Relaxed point defects in MoNb2SiTe6 (Pnma)

Each is one defect in a periodic cell, named by the atoms that it adds and removes. Nearby atoms may have rearranged, and its site needn't be the most stable one. Unless it was free, the lattice is the bulk crystal's, which may come from another functional.

One Nb vacancy (Mo8Nb15Si8Te48, charge -1), relaxed in r2SCAN+rVV10:
79
Lattice="-12.5927 0 0 -6.2963 0 11.4065 0 14.3608 0" pbc="T T T"
Te -8.506 1.784 0.021
Te -8.506 5.401 0.021
Te -2.23 1.763 0.064
Te -2.227 5.422 0.064
Nb -10.641 3.592 0.395
Nb -4.336 3.593 0.416
Si -12.093 10.773 0.841
Si -5.794 10.77 0.836
Te -7.537 8.885 1.737
Te -1.241 8.888 1.741
Te -7.535 12.658 1.737
Te -1.242 12.656 1.741
Mo -7.408 3.592 1.854
Mo -1.043 3.591 1.864
Te -11.664 1.714 2.111
Te -11.665 5.469 2.111
Nb -9.609 10.771 2.141
Nb -3.316 10.771 2.141
Te -5.372 1.744 2.153
Te -5.372 5.44 2.153
Te -8.557 1.724 3.538
Te -8.558 5.459 3.537
Te -2.191 1.783 3.611
Te -2.19 5.4 3.61
Nb -12.754 10.773 3.573
Nb -6.459 10.773 3.571
Mo -10.568 3.592 3.79
Mo -4.24 3.592 3.874
Te -10.675 8.88 3.969
Te -4.378 8.878 3.969
Te -10.675 12.663 3.973
Te -4.379 12.666 3.972
Si -15.22 10.771 4.866
Si -8.927 10.772 4.865
Nb -7.566 3.591 5.274
Nb -13.741 3.59 5.444
Te -5.435 1.764 5.633
Te -5.434 5.417 5.634
Te -11.636 1.77 5.673
Te -11.637 5.409 5.674
Te -13.487 8.939 5.762
Te -7.193 8.942 5.764
Te -13.488 12.604 5.766
Te -7.196 12.603 5.764
Nb -11.342 10.771 6.127
Nb -5.049 10.773 6.124
Si -10.031 3.591 6.588
Si -3.677 3.59 6.55
Te -14.643 1.638 7.37
Te -8.189 1.699 7.421
Te -14.64 5.542 7.373
Te -8.189 5.485 7.419
Mo -14.648 10.769 7.573
Mo -8.35 10.771 7.574
Nb -6.141 3.591 7.816
Te -16.649 8.906 7.863
Te -10.346 8.897 7.862
Te -16.648 12.638 7.862
Te -10.348 12.645 7.862
Nb -15.566 3.592 9.179
Nb -9.247 3.594 9.24
Te -13.498 8.902 9.255
Te -7.205 8.904 9.259
Te -13.499 12.639 9.254
Te -7.204 12.64 9.257
Mo -17.793 10.772 9.538
Mo -11.489 10.771 9.537
Te -11.374 1.8 9.639
Te -11.37 5.391 9.64
Te -17.647 1.722 9.661
Te -17.643 5.462 9.659
Si -13.032 3.594 10.521
Si -6.797 3.592 10.552
Nb -14.501 10.771 10.986
Nb -8.211 10.773 10.989
Te -16.651 8.941 11.356
Te -10.357 8.935 11.356
Te -16.646 12.601 11.352
Te -10.356 12.608 11.352

One Nb vacancy (Mo8Nb15Si8Te48, charge -2, atomic moments summing to 0.8 μB), relaxed in r2SCAN+rVV10:
79
Lattice="-12.5927 0 0 -6.2963 0 11.4065 0 14.3608 0" pbc="T T T"
Te -8.527 1.781 0.041
Te -8.525 5.402 0.04
Te -2.248 1.765 0.052
Te -2.245 5.421 0.052
Nb -10.667 3.592 0.406
Nb -4.355 3.592 0.394
Si -12.09 10.772 0.842
Si -5.791 10.771 0.839
Te -7.532 8.884 1.739
Te -1.241 8.886 1.742
Te -7.531 12.661 1.739
Te -1.239 12.658 1.742
Mo -7.407 3.591 1.851
Mo -1.064 3.591 1.868
Te -11.675 1.719 2.122
Te -5.371 1.746 2.144
Te -5.371 5.438 2.144
Te -11.676 5.465 2.12
Nb -9.604 10.773 2.142
Nb -3.313 10.772 2.142
Te -8.547 1.727 3.537
Te -8.547 5.457 3.536
Te -2.194 1.777 3.606
Te -2.194 5.406 3.606
Nb -12.75 10.772 3.574
Nb -6.454 10.773 3.572
Mo -10.553 3.593 3.792
Mo -4.234 3.592 3.868
Te -10.671 8.88 3.97
Te -4.375 8.877 3.972
Te -10.673 12.664 3.972
Te -4.375 12.667 3.974
Si -15.217 10.772 4.866
Si -8.924 10.773 4.865
Nb -7.564 3.592 5.281
Nb -13.726 3.591 5.417
Te -5.428 1.767 5.629
Te -5.427 5.414 5.63
Te -11.626 1.77 5.656
Te -11.626 5.413 5.656
Te -13.484 8.937 5.765
Te -7.191 8.942 5.765
Te -13.485 12.606 5.767
Te -7.191 12.604 5.767
Nb -11.338 10.771 6.127
Nb -5.045 10.772 6.126
Si -10.037 3.592 6.61
Si -3.662 3.589 6.565
Te -14.613 1.669 7.375
Te -8.183 1.693 7.425
Te -14.611 5.51 7.378
Te -8.181 5.492 7.425
Mo -14.648 10.77 7.574
Mo -8.348 10.771 7.576
Nb -6.135 3.591 7.814
Te -16.646 8.903 7.864
Te -10.345 8.897 7.863
Te -16.646 12.64 7.864
Te -10.347 12.645 7.862
Nb -15.584 3.591 9.231
Nb -9.247 3.594 9.23
Te -13.498 8.901 9.257
Te -7.203 8.904 9.261
Te -13.498 12.641 9.255
Te -7.204 12.639 9.26
Mo -17.791 10.772 9.541
Mo -11.49 10.771 9.538
Te -11.392 1.789 9.63
Te -11.39 5.398 9.63
Te -17.656 1.716 9.662
Te -17.653 5.468 9.661
Si -13.069 3.593 10.45
Si -6.805 3.593 10.55
Nb -14.498 10.772 10.988
Nb -8.209 10.772 10.991
Te -16.648 8.94 11.358
Te -10.357 8.934 11.357
Te -16.645 12.602 11.356
Te -10.355 12.609 11.354

One Mo vacancy (Mo7Nb16Si8Te48, charge -2, atomic moments summing to 1.4 μB), relaxed in r2SCAN+rVV10:
79
Lattice="-12.5927 0 0 -6.2963 0 11.4065 0 14.3608 0" pbc="T T T"
Te -8.554 1.778 0.033
Te -2.223 1.755 0.033
Te -8.551 5.408 0.029
Te -2.223 5.429 0.03
Nb -10.731 3.594 0.414
Nb -4.361 3.592 0.405
Si -12.09 10.771 0.849
Si -5.799 10.769 0.849
Te -1.232 8.88 1.745
Te -1.232 12.661 1.744
Mo -7.291 3.593 1.817
Te -7.534 8.877 1.751
Te -7.533 12.663 1.754
Mo -1.113 3.593 1.851
Te -5.343 1.693 2.121
Te -5.343 5.493 2.119
Nb -3.306 10.77 2.149
Te -11.656 1.728 2.178
Te -11.658 5.462 2.173
Nb -9.605 10.768 2.15
Te -8.568 1.739 3.467
Te -2.209 1.73 3.549
Te -8.565 5.448 3.468
Te -2.208 5.457 3.548
Nb -12.749 10.77 3.579
Nb -6.456 10.769 3.578
Mo -4.236 3.594 3.789
Te -10.672 8.872 3.979
Te -4.373 8.879 3.977
Te -10.672 12.667 3.979
Te -4.373 12.66 3.98
Si -15.212 10.769 4.873
Si -8.927 10.77 4.87
Nb -7.565 3.592 5.183
Nb -13.887 3.592 5.312
Te -5.418 1.774 5.584
Te -5.417 5.408 5.589
Te -11.683 1.78 5.774
Te -11.681 5.398 5.769
Te -13.479 8.933 5.772
Te -7.191 8.937 5.767
Te -13.48 12.606 5.772
Te -7.19 12.601 5.769
Nb -11.338 10.769 6.134
Nb -5.044 10.769 6.131
Si -10.001 3.589 6.495
Si -3.682 3.59 6.522
Te -14.556 1.696 7.446
Te -8.197 1.729 7.401
Te -14.555 5.485 7.446
Te -8.197 5.452 7.404
Mo -14.643 10.769 7.577
Mo -8.344 10.767 7.58
Nb -6.136 3.59 7.802
Nb -12.509 3.59 7.883
Te -16.643 8.899 7.866
Te -10.343 8.897 7.865
Te -16.644 12.639 7.866
Te -10.342 12.641 7.865
Nb -9.26 3.59 9.241
Nb -15.613 3.591 9.255
Te -13.497 8.901 9.263
Te -7.202 8.899 9.264
Te -13.497 12.637 9.262
Te -7.202 12.639 9.262
Mo -17.787 10.77 9.543
Mo -11.489 10.77 9.541
Te -17.675 1.711 9.653
Te -11.351 1.712 9.659
Te -17.675 5.471 9.651
Te -11.35 5.469 9.655
Si -13.093 3.593 10.558
Si -6.809 3.591 10.563
Nb -14.498 10.77 10.996
Nb -8.201 10.771 10.995
Te -16.648 8.939 11.363
Te -10.35 8.941 11.362
Te -16.646 12.6 11.361
Te -10.348 12.598 11.361

One Mo vacancy (Mo7Nb16Si8Te48, charge -1, atomic moments summing to 2.3 μB), relaxed in r2SCAN+rVV10:
79
Lattice="-12.5927 0 0 -6.2963 0 11.4065 0 14.3608 0" pbc="T T T"
Te -8.542 1.775 0.031
Te -2.226 1.757 0.025
Te -8.54 5.41 0.028
Te -2.226 5.426 0.022
Nb -10.714 3.593 0.413
Nb -4.361 3.591 0.411
Si -12.088 10.771 0.849
Si -5.798 10.771 0.849
Te -1.235 8.885 1.746
Te -1.233 12.656 1.745
Mo -7.292 3.592 1.825
Mo -1.077 3.592 1.83
Te -7.533 8.88 1.752
Te -7.532 12.661 1.754
Te -11.665 1.695 2.143
Te -5.341 1.692 2.127
Te -11.667 5.493 2.141
Te -5.341 5.492 2.125
Nb -3.308 10.77 2.149
Nb -9.605 10.769 2.15
Te -8.579 1.731 3.451
Te -8.571 5.457 3.452
Te -2.203 1.743 3.55
Te -2.203 5.44 3.55
Nb -12.749 10.77 3.58
Nb -6.455 10.771 3.58
Mo -4.238 3.592 3.797
Te -10.671 8.875 3.979
Te -4.372 8.88 3.979
Te -10.671 12.665 3.981
Te -4.371 12.661 3.981
Si -15.212 10.77 4.874
Si -8.926 10.77 4.872
Nb -7.583 3.591 5.184
Nb -13.868 3.591 5.332
Te -5.431 1.772 5.588
Te -5.43 5.408 5.591
Te -11.69 1.778 5.77
Te -11.688 5.401 5.768
Te -13.479 8.934 5.772
Te -7.189 8.939 5.769
Te -13.481 12.605 5.772
Te -7.191 12.601 5.77
Nb -11.338 10.77 6.135
Nb -5.044 10.77 6.132
Si -10.012 3.589 6.518
Si -3.69 3.59 6.523
Te -8.208 1.726 7.4
Te -8.208 5.453 7.402
Te -14.558 1.696 7.456
Te -14.558 5.484 7.457
Mo -14.642 10.768 7.578
Mo -8.343 10.768 7.581
Nb -6.153 3.589 7.804
Nb -12.499 3.589 7.885
Te -16.642 8.9 7.867
Te -10.342 8.897 7.866
Te -16.641 12.64 7.865
Te -10.341 12.642 7.865
Nb -9.268 3.59 9.245
Nb -15.611 3.59 9.26
Te -13.495 8.904 9.262
Te -7.201 8.901 9.263
Te -13.496 12.636 9.262
Te -7.201 12.638 9.262
Mo -17.785 10.772 9.542
Mo -11.485 10.771 9.54
Te -17.673 1.714 9.654
Te -11.351 1.709 9.665
Te -17.672 5.467 9.651
Te -11.351 5.472 9.66
Si -13.087 3.592 10.564
Si -6.799 3.591 10.553
Nb -14.497 10.77 10.996
Nb -8.202 10.77 10.995
Te -16.646 8.941 11.362
Te -10.35 8.943 11.362
Te -16.643 12.6 11.361
Te -10.348 12.598 11.361

One Mo vacancy (Mo7Nb16Si8Te48, charge -3, atomic moments summing to 0.8 μB), loosely relaxed in r2SCAN+rVV10:
79
Lattice="-12.5927 0 0 -6.2963 0 11.4065 0 14.3608 0" pbc="T T T"
Te -2.244 1.732 0.002
Te -2.205 5.409 0.026
Te -8.536 1.771 0.057
Te -8.577 5.383 0.079
Nb -10.754 3.532 0.446
Nb -4.352 3.587 0.394
Si -12.096 10.78 0.849
Si -5.811 10.762 0.85
Te -1.233 8.878 1.743
Te -1.258 12.661 1.746
Mo -1.137 3.539 1.834
Mo -7.264 3.61 1.841
Te -7.54 8.863 1.757
Te -7.538 12.671 1.762
Te -11.764 1.569 2.067
Te -5.335 1.701 2.119
Te -5.317 5.503 2.102
Nb -9.609 10.77 2.148
Nb -3.316 10.758 2.148
Te -11.642 5.35 2.23
Te -8.597 1.834 3.473
Te -2.194 5.451 3.525
Te -8.468 5.579 3.51
Te -2.216 1.726 3.567
Nb -12.757 10.776 3.575
Nb -6.463 10.764 3.577
Mo -4.23 3.606 3.783
Te -10.682 8.872 3.97
Te -4.379 8.872 3.979
Te -10.673 12.672 3.978
Te -4.379 12.656 3.978
Si -15.218 10.767 4.866
Si -8.933 10.768 4.867
Nb -7.546 3.655 5.184
Nb -13.883 3.605 5.315
Te -5.42 1.795 5.577
Te -5.372 5.427 5.609
Te -11.67 1.822 5.732
Te -11.678 5.427 5.782
Te -13.484 8.932 5.768
Te -7.195 8.935 5.767
Te -13.484 12.606 5.771
Te -7.195 12.599 5.767
Nb -11.341 10.769 6.129
Nb -5.048 10.766 6.13
Si -9.988 3.622 6.482
Si -3.672 3.592 6.529
Te -14.534 1.703 7.45
Te -8.2 1.749 7.38
Te -8.175 5.474 7.424
Te -14.549 5.486 7.466
Mo -14.642 10.766 7.577
Mo -8.343 10.766 7.58
Nb -6.126 3.596 7.799
Nb -12.495 3.605 7.881
Te -16.645 8.899 7.867
Te -10.345 8.899 7.862
Te -16.643 12.636 7.86
Te -10.343 12.639 7.861
Nb -9.262 3.596 9.233
Nb -15.605 3.58 9.274
Te -13.5 8.898 9.264
Te -7.202 8.9 9.266
Te -13.5 12.637 9.261
Te -7.205 12.642 9.262
Mo -17.792 10.773 9.542
Mo -11.498 10.769 9.537
Te -17.67 1.696 9.627
Te -11.358 1.716 9.645
Te -17.671 5.444 9.678
Te -11.351 5.481 9.665
Si -13.093 3.6 10.57
Si -6.807 3.557 10.56
Nb -14.497 10.771 10.996
Nb -8.204 10.771 10.994
Te -16.652 8.944 11.363
Te -10.354 8.938 11.358
Te -16.645 12.605 11.356
Te -10.359 12.592 11.362

One Mo vacancy (Mo7Nb16Si8Te48, charge +1, atomic moments summing to 0.8 μB), loosely relaxed in r2SCAN+rVV10:
79
Lattice="-12.5927 0 0 -6.2963 0 11.4065 0 14.3608 0" pbc="T T T"
Te -8.526 5.407 0.001
Te -2.23 1.761 0.051
Te -2.222 5.422 0.052
Nb -10.692 3.585 0.424
Nb -4.381 3.595 0.432
Si -12.089 10.772 0.845
Si -5.795 10.77 0.845
Te -7.536 8.884 1.747
Te -1.232 8.886 1.743
Te -1.229 12.656 1.745
Mo -7.328 3.586 1.787
Te -7.534 12.656 1.751
Mo -1.036 3.589 1.854
Te -5.356 1.686 2.146
Te -5.366 5.498 2.146
Nb -9.609 10.77 2.149
Nb -3.308 10.768 2.148
Te -11.606 1.694 2.199
Te -11.592 5.472 2.202
Te -8.623 1.783 3.394
Te -8.606 5.414 3.404
Te -2.209 1.745 3.547
Te -2.208 5.442 3.542
Nb -12.752 10.771 3.579
Nb -6.457 10.769 3.578
Mo -4.254 3.595 3.813
Te -10.674 8.881 3.979
Te -4.372 8.881 3.977
Te -10.674 12.66 3.982
Te -4.375 12.657 3.978
Si -15.215 10.771 4.877
Si -8.928 10.769 4.87
Nb -7.604 3.594 5.196
Nb -13.863 3.595 5.318
Te -5.455 1.77 5.589
Te -5.454 5.412 5.593
Te -11.682 1.759 5.771
Te -11.682 5.426 5.769
Te -13.483 8.938 5.771
Te -7.192 8.939 5.769
Te -13.486 12.604 5.771
Te -7.194 12.599 5.768
Nb -11.345 10.769 6.137
Nb -5.047 10.769 6.131
Si -10.004 3.591 6.534
Si -3.693 3.591 6.522
Te -14.559 1.7 7.429
Te -8.203 1.723 7.407
Te -14.565 5.483 7.436
Te -8.202 5.459 7.412
Mo -14.644 10.768 7.578
Mo -8.344 10.767 7.579
Nb -6.15 3.589 7.816
Nb -12.486 3.593 7.86
Te -16.643 8.9 7.865
Te -10.344 8.899 7.866
Te -16.643 12.64 7.863
Te -10.342 12.641 7.864
Nb -15.606 3.588 9.247
Nb -9.266 3.593 9.252
Te -13.497 8.904 9.261
Te -7.202 8.903 9.262
Te -13.498 12.635 9.26
Te -7.202 12.637 9.26
Mo -17.784 10.773 9.539
Mo -11.486 10.772 9.539
Te -17.666 1.706 9.667
Te -11.337 1.716 9.664
Te -17.667 5.47 9.67
Te -11.337 5.469 9.663
Si -13.072 3.589 10.538
Si -6.794 3.589 10.567
Nb -14.502 10.772 10.994
Nb -8.205 10.771 10.992
Te -14.82 1.768 11.404
Te -16.65 8.942 11.36
Te -10.351 8.943 11.358
Te -16.646 12.6 11.36
Te -10.349 12.598 11.359

One Si vacancy (Mo8Nb16Si7Te48, charge -2, atomic moments summing to 1.6 μB), relaxed in r2SCAN+rVV10:
79
Lattice="-12.5927 0 0 -6.2963 0 11.4065 0 14.3608 0" pbc="T T T"
Te -8.54 1.769 0.049
Te -8.536 5.414 0.045
Te -2.244 1.777 0.08
Te -2.242 5.406 0.078
Nb -10.703 3.592 0.401
Nb -4.399 3.591 0.415
Si -12.09 10.77 0.842
Si -5.794 10.771 0.843
Te -7.536 8.883 1.745
Te -1.239 8.887 1.742
Te -7.534 12.657 1.744
Te -1.237 12.653 1.741
Mo -7.426 3.591 1.87
Mo -1.084 3.592 1.883
Te -11.711 1.679 2.095
Te -11.711 5.505 2.097
Nb -9.608 10.77 2.147
Nb -3.311 10.771 2.145
Te -5.409 1.734 2.152
Te -5.409 5.448 2.151
Te -2.245 1.717 3.563
Te -8.575 1.756 3.58
Te -8.576 5.427 3.578
Te -2.246 5.466 3.562
Nb -12.749 10.771 3.577
Nb -6.455 10.771 3.576
Mo -10.646 3.591 3.706
Mo -4.254 3.592 3.84
Te -10.673 8.872 3.977
Te -4.376 8.88 3.975
Te -10.673 12.669 3.978
Te -4.377 12.662 3.975
Si -15.211 10.772 4.872
Si -8.923 10.771 4.868
Nb -13.841 3.592 5.264
Nb -7.5 3.593 5.312
Te -5.395 1.754 5.661
Te -11.609 1.874 5.67
Te -11.612 5.308 5.667
Te -5.395 5.429 5.662
Te -13.48 8.929 5.765
Te -7.192 8.936 5.77
Te -13.48 12.612 5.765
Te -7.191 12.605 5.771
Nb -11.339 10.769 6.128
Nb -5.045 10.77 6.128
Si -3.662 3.591 6.536
Te -14.516 1.693 7.4
Te -8.262 1.759 7.397
Te -8.258 5.425 7.4
Te -14.516 5.488 7.403
Mo -14.642 10.77 7.571
Mo -8.345 10.77 7.579
Nb -12.486 3.591 7.808
Nb -6.124 3.591 7.83
Te -16.642 8.9 7.862
Te -10.344 8.896 7.86
Te -16.642 12.64 7.861
Te -10.344 12.644 7.859
Nb -15.566 3.591 9.251
Nb -9.196 3.591 9.279
Te -13.496 8.903 9.257
Te -7.202 8.898 9.26
Te -13.496 12.638 9.256
Te -7.202 12.643 9.26
Mo -17.789 10.771 9.539
Mo -11.488 10.771 9.537
Te -17.643 1.705 9.645
Te -11.321 1.737 9.619
Te -11.32 5.443 9.618
Te -17.64 5.477 9.644
Si -13.085 3.59 10.54
Si -6.787 3.591 10.545
Nb -14.498 10.771 10.991
Nb -8.204 10.77 10.989
Te -16.647 8.941 11.356
Te -10.353 8.938 11.357
Te -16.645 12.6 11.356
Te -10.351 12.602 11.355

One Si vacancy (Mo8Nb16Si7Te48, charge -1, atomic moments summing to 2.5 μB), relaxed in r2SCAN+rVV10:
79
Lattice="-12.5927 0 0 -6.2963 0 11.4065 0 14.3608 0" pbc="T T T"
Te -8.534 1.77 0.045
Te -8.531 5.414 0.044
Te -2.244 1.771 0.077
Te -2.242 5.412 0.075
Nb -10.696 3.592 0.407
Nb -4.388 3.592 0.413
Si -12.089 10.77 0.845
Si -5.793 10.772 0.845
Te -7.534 8.884 1.746
Te -1.238 8.889 1.744
Te -7.533 12.656 1.747
Te -1.236 12.652 1.744
Mo -7.428 3.591 1.86
Mo -1.095 3.591 1.879
Te -11.719 1.682 2.102
Te -5.411 1.736 2.146
Te -5.411 5.446 2.146
Te -11.719 5.502 2.101
Nb -9.607 10.769 2.148
Nb -3.31 10.771 2.148
Te -2.253 1.715 3.563
Te -8.585 1.758 3.57
Te -8.586 5.425 3.568
Te -2.254 5.467 3.562
Nb -12.749 10.771 3.579
Nb -6.456 10.77 3.579
Mo -10.652 3.592 3.71
Mo -4.261 3.592 3.841
Te -10.672 8.873 3.977
Te -4.376 8.88 3.976
Te -10.672 12.667 3.98
Te -4.377 12.661 3.979
Si -15.21 10.771 4.875
Si -8.923 10.771 4.87
Nb -13.841 3.591 5.256
Nb -7.507 3.593 5.299
Te -5.401 1.755 5.651
Te -11.611 1.872 5.665
Te -11.614 5.31 5.666
Te -5.4 5.426 5.653
Te -13.479 8.93 5.767
Te -7.19 8.937 5.771
Te -13.48 12.611 5.768
Te -7.192 12.604 5.772
Nb -11.339 10.77 6.13
Nb -5.045 10.77 6.129
Si -3.66 3.589 6.529
Te -14.514 1.694 7.394
Te -8.255 1.769 7.398
Te -8.253 5.414 7.4
Te -14.515 5.486 7.395
Mo -14.64 10.769 7.574
Mo -8.343 10.769 7.581
Nb -12.483 3.59 7.804
Nb -6.121 3.591 7.838
Te -16.639 8.901 7.865
Te -10.341 8.897 7.861
Te -16.64 12.64 7.863
Te -10.342 12.643 7.86
Nb -15.562 3.591 9.246
Nb -9.204 3.592 9.274
Te -13.494 8.904 9.259
Te -7.2 8.899 9.263
Te -13.494 12.637 9.259
Te -7.2 12.642 9.262
Mo -17.786 10.772 9.541
Mo -11.484 10.772 9.538
Te -11.325 1.735 9.62
Te -11.323 5.447 9.618
Te -17.633 1.714 9.651
Te -17.632 5.468 9.651
Si -13.08 3.591 10.535
Si -6.795 3.591 10.556
Nb -14.498 10.771 10.993
Nb -8.203 10.771 10.991
Te -16.646 8.941 11.357
Te -10.352 8.94 11.359
Te -16.642 12.599 11.357
Te -10.348 12.602 11.358

One interstitial Nb atom (Mo8Nb17Si8Te48, charge +1), loosely relaxed in r2SCAN+rVV10:
81
Lattice="-12.5927 0 0 -6.2963 0 11.4065 0 14.3608 0" pbc="T T T"
Te -8.512 5.441 0.032
Te -2.254 5.441 0.021
Te -10.403 12.481 0.018
Te -8.556 1.79 0.061
Te -2.228 1.793 0.064
Nb -4.385 3.608 0.417
Nb -10.682 3.653 0.409
Si -12.137 10.638 0.677
Si -5.813 10.871 0.871
Te -1.623 8.69 1.717
Te -7.467 8.877 1.759
Te -1.165 12.5 1.762
Te -7.54 12.705 1.761
Mo -7.397 3.613 1.867
Mo -1.107 3.658 1.866
Nb -11.534 8.588 2.024
Te -11.69 1.799 2.15
Te -11.68 5.539 2.137
Te -5.382 5.477 2.146
Te -5.391 1.744 2.151
Nb -9.553 10.625 2.247
Nb -3.379 10.802 2.154
Te -8.558 1.757 3.542
Te -2.235 1.754 3.527
Te -8.514 5.49 3.541
Te -2.263 5.491 3.573
Nb -12.727 10.552 3.559
Nb -6.464 10.82 3.596
Mo -4.243 3.612 3.83
Mo -10.54 3.656 3.831
Te -4.421 8.923 4.001
Te -10.718 12.554 3.962
Te -4.37 12.719 3.978
Te -10.397 8.706 4.419
Si -15.223 10.828 4.885
Si -8.876 10.86 4.935
Nb -13.845 3.609 5.279
Nb -7.547 3.615 5.276
Te -11.692 1.786 5.62
Te -5.401 1.784 5.634
Te -5.402 5.439 5.643
Te -11.709 5.438 5.663
Te -13.534 8.945 5.825
Te -7.155 9.001 5.809
Te -13.543 12.623 5.82
Te -7.185 12.679 5.799
Nb -5.039 10.841 6.135
Nb -11.391 10.783 6.172
Si -9.962 3.608 6.542
Si -3.667 3.606 6.539
Te -14.513 1.714 7.429
Te -8.214 1.72 7.43
Te -14.51 5.493 7.442
Te -8.223 5.501 7.431
Mo -14.688 10.808 7.625
Mo -8.36 10.818 7.59
Nb -12.433 3.598 7.832
Nb -6.138 3.609 7.829
Te -16.662 8.892 7.772
Te -10.358 8.955 7.925
Te -16.659 12.696 7.895
Te -10.381 12.694 7.858
Te -7.239 8.893 9.23
Nb -15.579 3.61 9.262
Nb -9.284 3.605 9.259
Te -13.48 8.944 9.261
Te -7.22 12.642 9.299
Te -13.546 12.693 9.317
Mo -17.798 10.751 9.478
Te -17.654 5.497 9.644
Mo -11.522 10.842 9.553
Te -17.655 1.734 9.677
Te -11.352 1.716 9.669
Te -11.364 5.481 9.661
Si -13.09 3.589 10.562
Si -6.801 3.62 10.551
Te -16.505 8.834 11.049
Nb -8.286 10.738 10.969
Nb -14.472 10.773 11.026
Te -10.471 8.98 11.327
Te -10.347 12.652 11.378

One interstitial Nb atom (Mo8Nb17Si8Te48, charge +3, atomic moments summing to 1.7 μB), relaxed in r2SCAN+rVV10:
81
Lattice="-12.5927 0 0 -6.2963 0 11.4065 0 14.3608 0" pbc="T T T"
Nb -6.25 0.063 0.026
Te -2.267 1.735 0.011
Te -8.59 5.443 0.025
Te -2.3 5.382 0.032
Te -4.031 12.614 0.005
Nb -4.45 3.528 0.356
Nb -10.73 3.58 0.396
Si -5.747 10.695 0.895
Si -12.06 10.816 0.874
Mo -7.478 3.602 1.848
Mo -1.144 3.564 1.839
Te -7.522 8.908 1.787
Te -1.195 8.929 1.769
Te -1.194 12.694 1.775
Te -7.512 12.668 1.862
Te -11.721 1.709 2.123
Te -5.42 5.413 2.107
Te -11.732 5.452 2.108
Te -5.488 1.728 2.171
Nb -9.598 10.815 2.177
Nb -3.273 10.81 2.189
Te -8.599 1.713 3.524
Te -2.258 1.69 3.525
Te -8.583 5.476 3.521
Te -2.283 5.454 3.496
Nb -12.722 10.815 3.611
Nb -6.412 10.795 3.627
Mo -10.57 3.591 3.79
Mo -4.255 3.558 3.803
Te -10.653 8.919 4.002
Te -4.336 8.913 4.013
Te -10.647 12.698 4.014
Te -4.346 12.698 4.012
Si -15.192 10.813 4.899
Si -8.893 10.8 4.916
Nb -13.875 3.588 5.234
Nb -7.576 3.588 5.238
Te -11.727 1.766 5.601
Te -5.426 1.756 5.638
Te -11.733 5.431 5.593
Te -5.425 5.41 5.589
Te -13.467 8.996 5.819
Te -7.156 8.974 5.815
Te -13.461 12.646 5.783
Te -7.161 12.636 5.806
Nb -11.312 10.815 6.167
Nb -5.013 10.815 6.171
Si -9.995 3.606 6.488
Si -3.695 3.594 6.511
Te -14.547 1.704 7.391
Te -8.239 1.703 7.384
Te -14.554 5.489 7.394
Te -8.237 5.486 7.401
Mo -14.633 10.844 7.616
Mo -8.322 10.813 7.618
Nb -12.479 3.607 7.777
Nb -6.169 3.59 7.798
Te -16.608 8.948 7.909
Te -10.311 8.927 7.887
Te -16.631 12.708 7.887
Te -10.3 12.687 7.886
Nb -15.618 3.59 9.218
Nb -9.289 3.58 9.223
Te -7.161 8.948 9.297
Te -13.47 8.975 9.294
Te -13.411 12.688 9.28
Te -7.17 12.691 9.285
Te -11.36 1.728 9.511
Te -17.697 1.706 9.632
Te -17.698 5.473 9.642
Te -11.368 5.489 9.619
Mo -17.748 10.831 9.568
Mo -11.425 10.799 9.563
Si -6.83 3.582 10.533
Si -13.153 3.701 10.507
Nb -14.457 10.844 11.041
Nb -8.158 10.819 11.013
Te -14.86 1.775 11.399
Te -16.603 9.003 11.377
Te -10.298 8.959 11.379
Te -16.623 12.658 11.393

One interstitial Nb atom (Mo8Nb17Si8Te48, charge +5), relaxed in r2SCAN+rVV10:
81
Lattice="-12.5927 0 0 -6.2963 0 11.4065 0 14.3608 0" pbc="T T T"
Te -8.57 1.812 0.114
Te -2.205 1.791 0.077
Te -8.435 5.458 0.08
Te -2.266 5.469 0.056
Nb -4.362 3.603 0.454
Nb -10.67 3.737 0.463
Si -12.14 10.78 0.817
Si -5.74 10.856 0.771
Te -7.463 8.846 1.689
Te -1.276 8.849 1.701
Te -7.583 12.59 1.722
Te -1.235 12.632 1.722
Mo -7.367 3.607 1.9
Mo -1.165 3.65 1.897
Nb -9.764 7.191 1.901
Nb -9.645 10.631 2.088
Nb -3.314 10.741 2.109
Te -5.377 1.726 2.182
Te -11.675 1.849 2.187
Te -11.87 5.508 2.225
Te -5.362 5.489 2.161
Nb -12.801 10.707 3.543
Nb -6.468 10.714 3.546
Te -8.541 1.782 3.59
Te -2.244 1.754 3.581
Te -8.413 5.509 3.598
Te -2.324 5.511 3.607
Mo -4.269 3.614 3.864
Mo -10.514 3.712 3.877
Te -4.377 8.853 3.941
Te -10.695 12.565 3.916
Te -4.395 12.631 3.939
Te -10.717 8.814 3.971
Si -15.247 10.751 4.843
Si -8.901 10.757 4.862
Nb -13.838 3.642 5.298
Nb -7.501 3.639 5.336
Te -11.677 1.825 5.633
Te -5.392 1.774 5.683
Te -11.692 5.473 5.715
Te -5.364 5.455 5.7
Te -13.528 8.899 5.749
Te -7.199 8.89 5.735
Te -7.212 12.575 5.736
Te -13.489 12.553 5.752
Nb -11.351 10.705 6.111
Nb -5.067 10.735 6.091
Si -9.94 3.63 6.589
Si -3.657 3.6 6.573
Te -14.497 1.735 7.466
Te -8.202 1.734 7.47
Te -14.503 5.504 7.463
Te -8.2 5.522 7.476
Mo -8.356 10.717 7.542
Mo -14.676 10.728 7.555
Te -16.653 8.837 7.777
Te -10.345 8.845 7.849
Te -16.651 12.618 7.82
Te -10.354 12.601 7.809
Nb -12.418 3.622 7.863
Nb -6.125 3.631 7.875
Te -13.486 8.86 9.215
Te -7.215 8.855 9.218
Te -13.51 12.599 9.232
Te -7.202 12.585 9.215
Nb -9.274 3.629 9.292
Nb -15.578 3.655 9.298
Mo -17.771 10.711 9.47
Mo -11.487 10.738 9.497
Te -11.331 1.696 9.668
Te -17.64 1.774 9.736
Te -17.643 5.538 9.668
Te -11.362 5.485 9.707
Si -13.019 3.494 10.582
Si -6.799 3.651 10.583
Nb -14.498 10.707 10.945
Nb -8.221 10.726 10.949
Te -16.657 8.9 11.24
Te -10.372 8.919 11.324
Te -16.648 12.538 11.306
Te -10.338 12.608 11.298
